Relaxed structures: C2/c GdNbO4(010) on P-3m1 Ge2Sb2Te5(0001)

3 cells of GdNbO4(010) on 5 of Ge2Sb2Te5(0001), with [102] along [1-100]; the film is strained by +0.9% and −4.8% in the plane and +1.9% along its normal. The learned potential PET-MAD placed the film on the substrate, for up to three pairs of terminations. DFT then relaxed up to 6 Å on each side of the interface, with the rest of the substrate held and the rest of the film rigid, and the same atoms of each slab alone.

The interface (24 Gd, 20 Ge, 24 Nb, 96 O, 20 Sb and 50 Te atoms), relaxed in r2SCAN+rVV10:
234
Lattice="0 7.3495 0 -10.6082 -3.6748 0 0 0 69.12" pbc="T T F"
Te -8.483 -2.448 6.819
Te -10.605 1.227 6.819
Te -6.362 1.227 6.819
Te -2.118 1.227 6.819
Te -4.24 4.902 6.819
Sb -10.603 -3.671 8.525
Sb -8.481 0.004 8.525
Sb -4.238 0.004 8.525
Sb -6.359 3.679 8.525
Sb -2.116 3.679 8.525
Te -10.606 -1.223 10.541
Te -6.363 -1.223 10.541
Te -8.485 2.452 10.541
Te -4.241 2.452 10.541
Te -2.12 6.127 10.541
Ge -8.486 -2.45 12.201
Ge -6.365 1.225 12.201
Ge -2.122 1.225 12.201
Ge -4.243 4.9 12.201
Ge 0 4.9 12.201
Te -8.486 0 13.92
Te -4.243 0 13.92
Te 0 0 13.92
Te -6.365 3.675 13.92
Te -2.122 3.675 13.92
Ge -6.365 -1.225 15.638
Ge -8.486 2.45 15.638
Ge -4.243 2.45 15.638
Ge 0 2.45 15.638
Ge -2.122 6.125 15.638
Te -8.486 -2.45 17.298
Te -6.365 1.225 17.298
Te -2.122 1.225 17.298
Te -4.243 4.9 17.298
Te 0 4.9 17.298
Sb -8.486 0 19.327
Sb -4.243 0 19.327
Sb 0 0 19.327
Sb -6.365 3.675 19.327
Sb -2.122 3.675 19.327
Te -6.365 -1.225 21.03
Te -8.486 2.45 21.03
Te -4.243 2.45 21.03
Te 0 2.45 21.03
Te -2.122 6.125 21.03
Te -8.486 -2.45 24.14
Te -6.365 1.225 24.14
Te -2.122 1.225 24.14
Te -4.243 4.9 24.14
Te 0 4.9 24.14
Sb -8.486 0 25.843
Sb -4.243 0 25.843
Sb 0 0 25.843
Sb -6.365 3.675 25.843
Sb -2.122 3.675 25.843
Te -6.365 -1.225 27.872
Te -8.486 2.45 27.872
Te -4.243 2.45 27.872
Te 0 2.45 27.872
Te -2.122 6.125 27.872
Ge -8.486 -2.45 29.531
Ge -6.365 1.225 29.531
Ge -2.122 1.225 29.531
Ge -4.243 4.9 29.531
Ge 0 4.9 29.531
Te -8.486 0 31.25
Te -4.243 0 31.25
Te 0 0 31.25
Te -6.365 3.675 31.25
Te -2.122 3.675 31.25
Ge -6.365 -1.225 32.969
Ge -8.486 2.45 32.969
Ge -4.243 2.45 32.969
Ge 0 2.45 32.969
Ge -2.122 6.125 32.969
Te -8.486 -2.443 34.614
Te -4.253 4.934 34.649
Te -0.004 4.903 34.61
Te -6.381 1.23 34.66
Te -2.118 1.221 34.652
Sb -8.472 0.043 36.633
Sb -4.243 0.017 36.633
Sb -0.025 0.041 36.622
Sb -6.374 3.702 36.715
Sb -2.121 3.696 36.697
Te -6.39 -1.182 38.346
Te -2.104 6.157 38.322
Te -8.457 2.428 38.374
Te -0.058 2.425 38.364
Te -4.239 2.54 38.388
O -9.225 -2.943 40.928
O -9.846 0.588 40.934
O -2.77 0.626 40.933
O -5.685 0.764 40.934
O -6.308 4.205 40.935
O -2.157 4.345 40.94
Gd -7.765 0.666 41.839
Gd -0.692 0.667 41.845
Gd -4.235 4.298 41.848
Nb -4.23 0.658 42.027
Nb -7.767 4.323 42.022
Nb -0.695 4.322 42.029
O -4.36 -1.066 42.849
O -7.628 -1.308 42.857
O -4.108 2.358 42.908
O -7.903 2.615 42.885
O -0.809 2.615 42.898
O -0.577 6.042 42.866
O -9.673 -2.848 43.628
O -9.389 0.48 43.63
O -2.321 0.478 43.627
O -6.144 0.826 43.632
O -5.858 4.149 43.634
O -2.607 4.497 43.631
Nb -9.539 -1.183 44.515
Nb -5.997 2.486 44.522
Nb -2.461 6.162 44.511
Gd -6 -1.187 44.684
Gd -9.533 2.491 44.69
Gd -2.463 2.487 44.698
O -8.077 -1.466 45.616
O -3.921 -0.905 45.613
O -4.543 2.212 45.634
O -7.457 2.766 45.627
O -0.382 2.765 45.63
O -1.006 5.885 45.62
O -9.82 -3.337 46.503
O -6.284 0.338 46.503
O -9.25 0.964 46.503
O -2.178 0.964 46.503
O -2.748 4.013 46.503
O -5.714 4.639 46.503
Gd -4.231 0.651 47.439
Gd -7.767 4.326 47.439
Gd -0.695 4.326 47.439
Nb -7.767 0.65 47.579
Nb -0.695 0.65 47.579
Nb -4.231 4.325 47.579
O -4.031 -1.394 48.493
O -7.969 -0.98 48.493
O -7.567 2.281 48.493
O -0.495 2.281 48.493
O -4.433 2.695 48.493
O -0.897 6.37 48.493
O -9.334 -3.232 49.237
O -5.798 0.442 49.237
O -9.735 0.858 49.233
O -2.663 0.858 49.233
O -2.262 4.117 49.237
O -6.199 4.533 49.233
Nb -6 -1.187 50.151
Nb -9.536 2.487 50.151
Nb -2.464 2.487 50.151
Gd -9.536 -1.186 50.289
Gd -6 2.489 50.289
Gd -2.464 6.164 50.289
O -4.515 -1.502 51.224
O -7.485 -0.871 51.224
O -8.051 2.173 51.224
O -0.979 2.173 51.224
O -3.949 2.804 51.224
O -0.413 6.479 51.224
O -9.25 -2.711 52.114
O -9.82 0.338 52.114
O -2.748 0.338 52.114
O -5.714 0.964 52.114
O -6.284 4.013 52.114
O -2.178 4.639 52.114
Gd -7.767 0.651 53.05
Gd -0.695 0.651 53.05
Gd -4.231 4.326 53.05
Nb -4.231 0.65 53.19
Nb -7.767 4.325 53.19
Nb -0.695 4.325 53.19
O -7.567 -1.394 54.104
O -4.433 -0.98 54.104
O -4.031 2.281 54.104
O -7.969 2.695 54.104
O -0.897 2.695 54.104
O -0.495 5.955 54.104
O -9.735 -2.816 54.844
O -9.334 0.442 54.848
O -2.262 0.442 54.848
O -6.199 0.858 54.844
O -5.798 4.117 54.848
O -2.663 4.533 54.844
Nb -9.536 -1.187 55.763
Nb -6 2.487 55.763
Nb -2.464 6.162 55.763
Gd -6 -1.186 55.9
Gd -9.536 2.489 55.9
Gd -2.464 2.489 55.9
O -8.051 -1.502 56.835
O -3.949 -0.871 56.835
O -4.515 2.173 56.835
O -7.485 2.804 56.835
O -0.413 2.804 56.835
O -0.979 5.848 56.835
O -9.831 -3.319 57.693
O -6.295 0.355 57.693
O -9.242 0.948 57.694
O -2.17 0.948 57.694
O -2.759 4.03 57.693
O -5.706 4.622 57.694
Gd -4.232 0.652 58.623
Gd -7.768 4.327 58.623
Gd -0.696 4.327 58.623
Nb -7.769 0.651 58.776
Nb -0.696 0.651 58.776
Nb -4.232 4.326 58.776
O -7.943 -1.015 59.648
O -4.407 2.66 59.648
O -0.871 6.335 59.648
O -4.065 -1.358 59.65
O -7.601 2.317 59.65
O -0.529 2.317 59.65
O -9.408 -3.168 60.433
O -5.872 0.507 60.433
O -9.674 0.801 60.435
O -2.602 0.801 60.435
O -2.336 4.182 60.433
O -6.138 4.475 60.435
Nb -6.005 -1.184 61.32
Nb -9.541 2.491 61.32
Nb -2.469 2.491 61.32
Gd -9.543 -1.184 61.374
Gd -6.007 2.491 61.374
Gd -2.471 6.166 61.374
O -4.502 -1.247 62.361
O -7.511 -1.119 62.359
O -8.039 2.428 62.361
O -0.966 2.428 62.361
O -3.975 2.556 62.359
O -0.439 6.231 62.359

The strained slab of C2/c GdNbO4(010) alone (24 Gd, 24 Nb and 96 O atoms), relaxed in r2SCAN+rVV10:
144
Lattice="0 7.3495 0 -10.6082 -3.6748 0 0 0 34.56" pbc="T T F"
O -9.235 -2.954 6.529
O -9.826 0.581 6.529
O -2.754 0.581 6.529
O -5.699 0.721 6.529
O -6.29 4.256 6.529
O -2.163 4.396 6.529
Gd -7.762 0.651 7.476
Gd -0.69 0.651 7.476
Gd -4.226 4.325 7.476
Nb -4.226 0.651 7.601
Nb -7.762 4.326 7.601
Nb -0.69 4.326 7.601
O -7.632 -1.325 8.479
O -4.356 -1.048 8.479
O -4.096 2.35 8.479
O -7.892 2.627 8.479
O -0.82 2.627 8.479
O -0.56 6.024 8.479
O -9.688 -2.848 9.248
O -9.371 0.474 9.248
O -2.299 0.474 9.248
O -6.152 0.827 9.248
O -5.835 4.149 9.248
O -2.616 4.502 9.248
Nb -9.529 -1.187 10.131
Nb -5.993 2.488 10.131
Nb -2.457 6.163 10.131
Gd -5.993 -1.187 10.297
Gd -9.53 2.488 10.297
Gd -2.457 2.488 10.297
O -8.07 -1.466 11.235
O -3.917 -0.907 11.234
O -4.534 2.209 11.235
O -7.453 2.768 11.234
O -0.381 2.767 11.234
O -0.998 5.884 11.235
O -9.815 -3.337 12.114
O -6.279 0.338 12.114
O -9.245 0.964 12.114
O -2.172 0.964 12.114
O -2.742 4.013 12.114
O -5.708 4.638 12.114
Gd -4.225 0.651 13.05
Gd -7.761 4.325 13.05
Gd -0.689 4.325 13.05
Nb -7.761 0.65 13.19
Nb -0.689 0.65 13.19
Nb -4.226 4.325 13.19
O -4.025 -1.394 14.104
O -7.963 -0.98 14.104
O -7.561 2.28 14.104
O -0.489 2.28 14.104
O -4.427 2.695 14.104
O -0.891 6.369 14.104
O -5.793 0.442 14.848
O -9.73 0.858 14.844
O -2.658 0.858 14.844
O -9.329 4.117 14.848
O -2.257 4.117 14.848
O -6.194 4.533 14.844
Nb -5.995 -1.188 15.762
Nb -9.531 2.487 15.762
Nb -2.459 2.487 15.762
Gd -9.531 -1.186 15.9
Gd -5.995 2.489 15.9
Gd -2.459 6.163 15.9
O -4.51 -1.502 16.835
O -7.479 -0.871 16.835
O -8.046 2.173 16.835
O -0.974 2.173 16.835
O -3.943 2.804 16.835
O -0.407 6.478 16.835
O -9.245 -2.711 17.725
O -9.815 0.338 17.725
O -2.742 0.338 17.725
O -5.708 0.964 17.725
O -6.279 4.013 17.725
O -2.172 4.638 17.725
Gd -7.761 0.651 18.661
Gd -0.689 0.651 18.661
Gd -4.225 4.325 18.661
Nb -4.226 0.65 18.801
Nb -7.761 4.325 18.801
Nb -0.689 4.325 18.801
O -7.561 -1.394 19.715
O -4.427 -0.98 19.715
O -4.025 2.28 19.715
O -7.963 2.695 19.715
O -0.891 2.695 19.715
O -0.489 5.955 19.715
O -9.73 -2.817 20.455
O -9.329 0.442 20.459
O -2.257 0.442 20.459
O -6.194 0.858 20.455
O -5.793 4.117 20.459
O -2.658 4.533 20.455
Nb -9.531 -1.188 21.373
Nb -5.995 2.487 21.373
Nb -2.459 6.162 21.373
Gd -5.995 -1.186 21.511
Gd -9.531 2.489 21.511
Gd -2.459 2.489 21.511
O -8.046 -1.502 22.446
O -3.943 -0.871 22.446
O -4.51 2.173 22.446
O -7.479 2.804 22.446
O -0.407 2.804 22.446
O -0.974 5.847 22.446
O -9.826 -3.32 23.304
O -6.29 0.355 23.304
O -9.236 0.947 23.304
O -2.164 0.947 23.304
O -2.754 4.03 23.304
O -5.7 4.622 23.304
Gd -4.226 0.652 24.234
Gd -7.763 4.326 24.234
Gd -0.69 4.326 24.234
Nb -7.763 0.651 24.387
Nb -0.691 0.651 24.387
Nb -4.227 4.326 24.387
O -4.059 -1.358 25.261
O -7.938 -1.015 25.259
O -7.596 2.317 25.261
O -0.523 2.317 25.261
O -4.402 2.659 25.259
O -0.866 6.334 25.259
O -9.403 -3.168 26.044
O -5.867 0.507 26.044
O -9.668 0.8 26.045
O -2.596 0.8 26.045
O -2.33 4.182 26.044
O -6.132 4.475 26.045
Nb -6 -1.184 26.931
Nb -9.536 2.491 26.931
Nb -2.464 2.491 26.931
Gd -9.538 -1.184 26.985
Gd -6.002 2.491 26.985
Gd -2.466 6.165 26.985
O -4.497 -1.247 27.972
O -7.505 -1.119 27.97
O -8.033 2.428 27.972
O -0.961 2.428 27.972
O -3.969 2.555 27.97
O -0.433 6.23 27.97
